Relaxed surfaces of Mn2SiOs3 (Immm)

Miller indices refer to the conventional cell with roughly a = 4.2 Å, b = 12.6 Å, c = 5.9 Å. A slab's termination, or an adsorbate's site, needn't be the most stable one. Unless it was free, the lattice is the bulk crystal's, which may come from another functional.

A (010) slab (8 Mn, 12 Os and 4 Si atoms), relaxed in r2SCAN:
24
Lattice="4.1598 0 0 0 6.0367 0 0 0 24.8953" pbc="T T F"
Mn 2.08 3.018 7.11
Si 2.08 0 7.168
Os 0 1.411 7.355
Os 0 4.625 7.355
Os 2.08 1.438 9.329
Mn 0 3.018 9.306
Os 2.08 4.598 9.329
Mn 0 0 9.358
Mn 2.08 3.018 11.304
Si 2.08 0 11.393
Os 0 1.475 11.466
Os 0 4.562 11.466
Os 2.08 1.543 13.429
Os 2.08 4.493 13.429
Si 0 3.018 13.502
Mn 0 0 13.591
Mn 2.08 3.018 15.537
Mn 2.08 0 15.591
Os 0 1.58 15.566
Os 0 4.457 15.566
Os 2.08 1.608 17.54
Os 2.08 4.429 17.54
Si 0 3.018 17.727
Mn 0 0 17.784

A (100) slab (24 Mn, 36 Os and 12 Si atoms), relaxed in r2SCAN:
72
Lattice="6.0367 0 0 0 12.4911 0 0 0 24.7796" pbc="T T F"
Mn 0 0 6.867
Mn 3.018 0 6.958
Mn 0 4.269 7.065
Mn 0 8.222 7.065
Si 3.018 4.106 7.226
Si 3.018 8.385 7.226
Os 1.47 2.126 7.338
Os 4.567 2.126 7.338
Os 1.659 6.246 7.297
Os 4.377 6.246 7.297
Os 1.47 10.366 7.338
Os 4.567 10.366 7.338
Os 1.415 0 9.147
Os 4.622 0 9.147
Mn 3.018 2.003 9.293
Si 0 2.147 9.28
Os 1.546 4.147 9.337
Os 4.491 4.147 9.337
Mn 0 6.246 9.252
Mn 3.018 6.246 9.319
Os 1.546 8.344 9.337
Os 4.491 8.344 9.337
Si 0 10.344 9.28
Mn 3.018 10.488 9.293
Mn 0 0 11.244
Mn 3.018 0 11.236
Si 3.018 4.129 11.343
Si 3.018 8.362 11.343
Os 1.445 2.116 11.362
Os 4.591 2.116 11.362
Mn 0 4.263 11.374
Os 1.597 6.246 11.42
Os 4.44 6.246 11.42
Mn 0 8.228 11.374
Os 1.445 10.375 11.362
Os 4.591 10.375 11.362
Os 1.422 0 13.36
Os 4.615 0 13.36
Mn 3.018 1.983 13.405
Si 0 2.116 13.436
Os 1.573 4.129 13.418
Os 4.463 4.129 13.418
Os 1.573 8.362 13.418
Os 4.463 8.362 13.418
Si 0 10.375 13.436
Mn 3.018 10.508 13.405
Mn 0 6.246 13.544
Mn 3.018 6.246 13.536
Os 1.473 2.098 15.442
Os 4.564 2.098 15.442
Os 1.473 10.393 15.442
Os 4.564 10.393 15.442
Mn 0 0 15.461
Mn 3.018 0 15.528
Si 3.018 4.098 15.5
Mn 0 4.243 15.486
Mn 0 8.249 15.486
Si 3.018 8.393 15.5
Os 1.604 6.246 15.633
Os 4.433 6.246 15.633
Os 1.548 4.12 17.442
Os 4.488 4.12 17.442
Os 1.548 8.371 17.442
Os 4.488 8.371 17.442
Os 1.359 0 17.483
Os 4.678 0 17.483
Si 0 2.14 17.554
Si 0 10.351 17.554
Mn 3.018 1.976 17.714
Mn 3.018 10.515 17.714
Mn 0 6.246 17.822
Mn 3.018 6.246 17.913

A (110) slab (24 Mn, 36 Os and 12 Si atoms), relaxed in r2SCAN:
72
Lattice="6.0367 0 0 0 13.1655 0 0 0 26.2202" pbc="T T F"
Os 1.755 4.464 7.43
Os 4.282 4.464 7.43
Mn 0 6.364 7.694
Mn 3.018 0.014 7.789
Si 3.018 6.624 7.919
Si 0 0.259 8.127
Os 1.559 2.065 8.568
Os 4.478 2.065 8.568
Os 1.438 8.427 8.586
Os 4.599 8.427 8.586
Mn 0 10.632 8.75
Mn 3.018 10.507 8.896
Mn 0 3.98 9.275
Mn 3.018 3.96 9.376
Os 1.558 5.937 9.903
Os 4.479 5.937 9.903
Os 1.511 12.549 9.859
Os 4.526 12.549 9.859
Si 3.018 1.293 10.439
Mn 0 1.407 10.51
Si 0 7.859 10.459
Mn 3.018 7.991 10.489
Os 1.41 9.933 10.98
Os 4.626 9.933 10.98
Os 1.585 3.243 11.282
Os 4.451 3.243 11.282
Mn 0 5.17 11.798
Si 3.018 5.302 11.829
Mn 3.018 11.755 11.772
Si 0 11.912 11.778
Os 1.452 7.212 12.433
Os 4.585 7.212 12.433
Os 1.572 0.634 12.468
Os 4.464 0.634 12.468
Mn 3.018 9.276 12.938
Mn 0 9.265 12.96
Mn 0 2.586 13.283
Mn 3.018 2.597 13.261
Os 1.567 4.65 13.787
Os 4.47 4.65 13.787
Os 1.446 11.228 13.752
Os 4.591 11.228 13.752
Mn 0 0.107 14.449
Si 0 6.56 14.391
Mn 3.018 6.692 14.422
Si 3.018 13.116 14.443
Os 1.433 8.619 14.939
Os 4.604 8.619 14.939
Os 1.608 1.929 15.241
Os 4.429 1.929 15.241
Mn 0 3.871 15.732
Mn 3.018 10.455 15.711
Si 3.018 4.003 15.762
Si 0 10.569 15.781
Os 1.46 5.925 16.318
Os 4.576 5.925 16.318
Os 1.507 12.478 16.361
Os 4.529 12.478 16.361
Mn 0 7.902 16.844
Mn 3.018 7.883 16.945
Mn 0 1.355 17.325
Mn 3.018 1.23 17.471
Os 1.58 3.435 17.635
Os 4.456 3.435 17.635
Os 1.459 9.797 17.653
Os 4.578 9.797 17.653
Si 3.018 11.603 18.093
Si 0 5.238 18.302
Mn 0 11.848 18.431
Mn 3.018 5.498 18.527
Os 1.263 7.398 18.79
Os 4.773 7.398 18.79

A (011) slab (32 Mn, 48 Os and 16 Si atoms), relaxed in r2SCAN:
96
Lattice="8.3196 0 0 0 13.8733 0 0 0 25.2504" pbc="T T F"
Mn 4.175 2.65 7.19
Mn 2.066 9.587 7.19
Os 4.163 5.255 7.741
Os 2.075 12.192 7.741
Os 8.316 4.918 7.878
Os 6.243 11.854 7.878
Si 6.247 0.628 8.209
Si 2.071 0.748 8.221
Si 8.313 7.565 8.209
Si 4.169 7.685 8.221
Os 1.963 3.226 8.422
Os 4.277 10.162 8.423
Os 6.353 3.206 8.469
Os 8.207 10.143 8.468
Mn 2.118 5.805 8.935
Mn 6.201 5.818 8.944
Mn 4.121 12.741 8.934
Mn 0.038 12.755 8.944
Os 4.176 1.356 9.478
Os 8.303 1.393 9.454
Os 2.064 8.292 9.478
Os 6.256 8.33 9.454
Mn 4.149 3.932 9.82
Mn 2.092 10.869 9.82
Mn 0.009 3.906 10.031
Mn 6.231 10.842 10.031
Os 0.008 6.484 10.428
Os 4.15 6.522 10.448
Os 6.231 13.421 10.428
Os 2.089 13.458 10.448
Mn 2.073 2.188 10.722
Mn 4.167 9.125 10.723
Mn 6.246 2.16 10.767
Mn 8.314 9.097 10.766
Os 6.227 4.648 11.352
Os 2.09 4.654 11.372
Os 0.013 11.584 11.353
Os 4.15 11.591 11.372
Si 4.178 0.243 11.724
Si 8.302 0.239 11.677
Si 2.062 7.179 11.724
Si 6.257 7.176 11.677
Os 4.151 2.739 12.206
Os 2.089 9.676 12.206
Os 0.008 2.706 12.269
Os 6.232 9.642 12.269
Mn -0.001 5.245 12.627
Mn 4.159 5.262 12.623
Mn 2.081 12.198 12.623
Mn 6.24 12.182 12.627
Os 6.248 0.831 13.044
Os 2.072 0.865 12.982
Os 4.168 7.801 12.982
Os 8.311 7.767 13.044
Si 6.222 3.328 13.526
Si 0.018 10.264 13.526
Si 2.097 3.331 13.573
Si 4.143 10.268 13.573
Os 2.067 5.859 13.898
Os 6.25 5.852 13.878
Os 4.173 12.796 13.898
Os 8.309 12.789 13.879
Mn 0.007 1.382 14.528
Mn 4.154 1.41 14.484
Mn 2.086 8.347 14.484
Mn 6.233 8.319 14.528
Os 4.168 4.022 14.823
Os 8.31 3.985 14.802
Os 6.249 10.922 14.802
Os 2.071 10.959 14.823
Mn 4.169 6.601 15.22
Mn 2.071 13.538 15.22
Mn 8.308 6.575 15.431
Mn 6.251 13.511 15.431
Os 2.096 2.177 15.796
Os 6.224 2.214 15.773
Os 4.144 9.114 15.796
Os 0.016 9.151 15.773
Mn 2.042 4.689 16.307
Mn 6.278 4.702 16.315
Mn 4.198 11.625 16.306
Mn 8.281 11.639 16.316
Os 0.118 0.345 16.827
Os 4.047 0.364 16.782
Os 2.193 7.301 16.782
Os 6.122 7.281 16.828
Si 0.009 2.822 17.029
Si 4.153 2.942 17.041
Si 6.231 9.759 17.029
Si 2.087 9.879 17.041
Os 4.156 5.589 17.372
Os 2.083 12.526 17.372
Os 0.003 5.252 17.51
Os 6.235 12.188 17.51
Mn 6.226 0.92 18.061
Mn 0.015 7.857 18.061
